Relaxed structures from a DFT study of HCl adsorbed on amorphous SiO2 with 4.1 OH per nm²

They can include metastable forms and reference structures, such as a clean host or a free molecule. Learned potentials proposed many of the starting structures, and made any amorphous part.

A slab (ClH13O60Si29), relaxed in r2SCAN+rVV10 with the first 34 atoms held:
103
Lattice="12.0481 0 0 -0.1842 12.0409 0 0 0 28" pbc="T T F"
H 6.495 8.504 5
H 1.397 2.37 5.221
H 5.891 4.253 5.189
H 11.44 11.547 5.236
O 0.269 11.591 5.618
O 0.771 2.226 5.933
O 8.161 3.645 6.092
H 10.633 4.226 6.212
Si 6.606 3.958 6.436
Si 6.571 8.685 6.449
Si 0.771 0.764 6.654
O 7.192 10.182 6.744
H 2.94 4.14 6.884
Si 9.444 3.98 7.027
O 5.941 2.668 7.147
O 7.549 7.546 7.092
O 5.076 8.57 7.086
O 2.237 0.405 7.21
O 6.488 5.182 7.481
O 9.145 0.083 7.704
O 11.695 0.874 7.784
O 9.067 5.368 7.81
O 3.884 10.753 7.875
O 9.703 2.679 7.951
Si 7.654 6.183 7.968
Si 7.948 10.878 8
Si 3.326 0.06 8.346
Si 10.2 1.178 8.301
Si 4.285 9.267 8.312
O 8.806 9.659 8.647
O 2.967 8.441 8.835
O 6.863 11.426 9.101
O 5.329 9.28 9.562
O 2.308 11.819 9.685
Si 3.012 4.295 8.332
O 3.007 5.891 8.463
O 4.472 1.164 8.661
Si 5.364 2.516 8.667
O 4.383 3.748 8.987
O 1.806 3.593 9.161
O 7.319 6.418 9.535
Si 2.849 7.021 9.575
O 6.531 2.63 9.805
O 10.347 1.087 9.902
Si 9.202 9.47 10.213
O 1.408 6.786 10.287
O 10.694 9.98 10.489
O 11.732 3.263 10.56
O 4.135 7.03 10.578
Si 1.299 3.307 10.675
O 8.998 7.957 10.713
Si 7.11 11.488 10.705
O 9.051 3.176 10.778
Si 10.456 2.347 10.924
Si 4.96 8.403 10.912
O 7.957 0.864 11.042
Si 7.614 2.439 10.999
Si 7.652 7.083 10.963
Si 2.014 0.279 11.143
O 8.189 10.366 11.1
O 1.955 1.913 11.221
O 0.339 11.776 11.365
O 6.408 8.003 11.489
O 1.688 4.569 11.652
O 5.87 11.321 11.73
Si 1.178 6.119 11.753
Si 11.438 10.56 11.8
O 3.97 9.259 11.852
O 7.928 6.048 12.168
O 0.246 9.303 12.349
O 2.77 11.622 12.268
O 10.72 1.802 12.411
O 11.714 6.143 12.358
O 7.138 2.769 12.516
O 1.969 7.164 12.728
O 10.374 11.203 12.86
Si 3.372 10.278 12.961
Si 1.18 8.452 13.371
Si 5.955 11.278 13.381
Si 10.324 0.661 13.489
H 8.028 10.427 13.53
Si 8.229 6.475 13.721
O 9.696 7.191 13.736
O 8.761 0.937 13.823
Si 7.405 1.837 13.838
Si 11.191 6.619 13.843
O 6.235 0.738 13.947
O 2.29 9.496 13.887
O 7.138 10.271 13.868
O 4.577 10.681 13.94
H 7.033 8.36 14.141
O 7.105 7.417 14.357
O 0.152 7.763 14.426
O 8.329 5.122 14.627
O 11.239 0.745 14.805
O 11.077 5.35 14.857
H 7.539 3.749 14.958
H 9.22 4.966 14.988
O 7.387 2.788 15.148
H 11.843 4.889 15.201
H 10.931 1.306 15.531
H 8.638 2.632 16.184
Cl 9.761 2.696 16.913

A slab (ClH13O60Si29), relaxed in r2SCAN+rVV10 with the first 34 atoms held:
103
Lattice="12.0481 0 0 -0.1842 12.0409 0 0 0 28" pbc="T T F"
H 6.495 8.504 5
H 1.397 2.37 5.221
H 5.891 4.253 5.189
H 11.44 11.547 5.236
O 0.269 11.591 5.618
O 0.771 2.226 5.933
O 8.161 3.645 6.092
H 10.633 4.226 6.212
Si 6.606 3.958 6.436
Si 6.571 8.685 6.449
Si 0.771 0.764 6.654
O 7.192 10.182 6.744
H 2.94 4.14 6.884
Si 9.444 3.98 7.027
O 5.941 2.668 7.147
O 7.549 7.546 7.092
O 5.076 8.57 7.086
O 2.237 0.405 7.21
O 6.488 5.182 7.481
O 9.145 0.083 7.704
O 11.695 0.874 7.784
O 9.067 5.368 7.81
O 3.884 10.753 7.875
O 9.703 2.679 7.951
Si 7.654 6.183 7.968
Si 7.948 10.878 8
Si 3.326 0.06 8.346
Si 10.2 1.178 8.301
Si 4.285 9.267 8.312
O 8.806 9.659 8.647
O 2.967 8.441 8.835
O 6.863 11.426 9.101
O 5.329 9.28 9.562
O 2.308 11.819 9.685
Si 3.011 4.291 8.331
O 2.998 5.887 8.465
O 4.471 1.165 8.66
Si 5.366 2.516 8.669
O 4.384 3.748 8.987
O 1.805 3.575 9.149
O 7.321 6.419 9.535
Si 2.847 7.021 9.574
O 6.529 2.622 9.811
O 10.356 1.099 9.902
Si 9.196 9.469 10.214
O 1.404 6.803 10.284
O 10.685 9.991 10.493
O 11.735 3.282 10.565
O 4.136 7.026 10.573
Si 1.306 3.31 10.671
O 8.999 7.958 10.716
Si 7.107 11.491 10.704
O 9.044 3.181 10.781
Si 10.455 2.369 10.911
Si 4.96 8.399 10.91
O 7.972 0.86 11.032
Si 7.609 2.433 11.011
Si 7.654 7.079 10.967
Si 2.013 0.28 11.143
O 8.183 10.363 11.105
O 1.95 1.911 11.217
O 0.335 11.78 11.378
O 6.407 7.997 11.49
O 1.713 4.58 11.622
Si 1.185 6.12 11.746
O 5.866 11.325 11.726
O 3.965 9.254 11.848
Si 11.438 10.558 11.802
O 7.939 6.043 12.166
O 2.764 11.618 12.269
O 10.723 1.818 12.404
O 11.722 6.132 12.351
O 0.238 9.302 12.353
O 7.134 2.748 12.524
O 1.973 7.165 12.723
O 10.371 11.199 12.877
Si 3.368 10.271 12.958
Si 10.28 0.673 13.437
Si 1.176 8.443 13.37
H 7.99 10.355 13.422
Si 5.95 11.271 13.379
Si 8.245 6.446 13.728
O 9.705 7.183 13.745
O 8.74 0.914 13.81
Si 11.196 6.593 13.842
O 7.131 10.252 13.849
Si 7.38 1.844 13.878
O 2.278 9.497 13.885
O 4.571 10.67 13.939
O 6.225 0.721 13.958
H 7.016 8.309 14.144
O 7.112 7.373 14.373
O 0.145 7.757 14.421
O 8.374 5.09 14.618
O 11.248 0.928 14.737
H 0.41 2.137 14.744
Cl 1.331 3.077 14.702
O 11.111 5.315 14.84
H 11.836 4.668 14.87
H 9.287 4.928 14.916
H 7.57 3.69 15.071
O 7.336 2.747 15.187
H 11.132 0.399 15.53

A slab (ClH13O60Si29), relaxed in r2SCAN+rVV10 with the first 34 atoms held:
103
Lattice="12.0481 0 0 -0.1842 12.0409 0 0 0 28" pbc="T T F"
H 6.495 8.504 5
H 1.397 2.37 5.221
H 5.891 4.253 5.189
H 11.44 11.547 5.236
O 0.269 11.591 5.618
O 0.771 2.226 5.933
O 8.161 3.645 6.092
H 10.633 4.226 6.212
Si 6.606 3.958 6.436
Si 6.571 8.685 6.449
Si 0.771 0.764 6.654
O 7.192 10.182 6.744
H 2.94 4.14 6.884
Si 9.444 3.98 7.027
O 5.941 2.668 7.147
O 7.549 7.546 7.092
O 5.076 8.57 7.086
O 2.237 0.405 7.21
O 6.488 5.182 7.481
O 9.145 0.083 7.704
O 11.695 0.874 7.784
O 9.067 5.368 7.81
O 3.884 10.753 7.875
O 9.703 2.679 7.951
Si 7.654 6.183 7.968
Si 7.948 10.878 8
Si 3.326 0.06 8.346
Si 10.2 1.178 8.301
Si 4.285 9.267 8.312
O 8.806 9.659 8.647
O 2.967 8.441 8.835
O 6.863 11.426 9.101
O 5.329 9.28 9.562
O 2.308 11.819 9.685
Si 3.015 4.294 8.33
O 3.015 5.891 8.455
O 4.473 1.163 8.66
Si 5.367 2.515 8.669
O 4.385 3.746 8.988
O 1.807 3.597 9.159
O 7.319 6.422 9.535
Si 2.851 7.018 9.569
O 6.534 2.623 9.806
O 10.35 1.096 9.902
Si 9.197 9.47 10.214
O 1.408 6.781 10.275
O 10.68 9.994 10.496
O 11.73 3.273 10.554
O 4.137 7.026 10.573
Si 1.298 3.309 10.673
O 8.995 7.96 10.721
Si 7.105 11.498 10.699
O 9.044 3.177 10.791
Si 10.455 2.357 10.926
Si 4.958 8.399 10.909
O 7.966 0.862 11.032
Si 7.607 2.436 11.014
Si 7.651 7.078 10.967
Si 2.013 0.28 11.143
O 8.168 10.355 11.108
O 1.952 1.914 11.218
O 0.338 11.779 11.369
O 6.407 8 11.495
O 1.689 4.571 11.651
Si 1.177 6.121 11.744
O 5.857 11.328 11.714
O 3.966 9.254 11.848
Si 11.423 10.576 11.811
O 7.932 6.039 12.164
O 11.712 6.141 12.348
O 2.771 11.62 12.268
O 10.736 1.822 12.413
O 0.225 9.314 12.361
O 7.107 2.752 12.519
O 1.961 7.175 12.713
O 10.35 11.223 12.855
Si 3.367 10.272 12.957
H 7.881 10.238 13.114
Si 1.166 8.455 13.368
Si 5.942 11.287 13.363
Si 10.294 0.69 13.479
Si 8.239 6.428 13.727
O 9.695 7.17 13.746
O 8.734 0.952 13.791
Si 11.192 6.605 13.838
O 7.18 10.287 13.785
Si 7.373 1.855 13.878
O 2.28 9.497 13.883
O 4.581 10.663 13.935
O 6.22 0.721 13.962
H 6.968 8.263 14.108
O 7.1 7.347 14.381
O 0.147 7.755 14.422
O 8.366 5.072 14.613
O 11.229 0.911 14.777
O 11.108 5.32 14.839
H 9.27 4.905 14.926
H 11.863 4.748 14.99
H 7.531 3.691 15.085
O 7.279 2.753 15.188
H 8.36 10.394 15.283
H 11.045 0.329 15.522
Cl 9.331 10.319 16.144
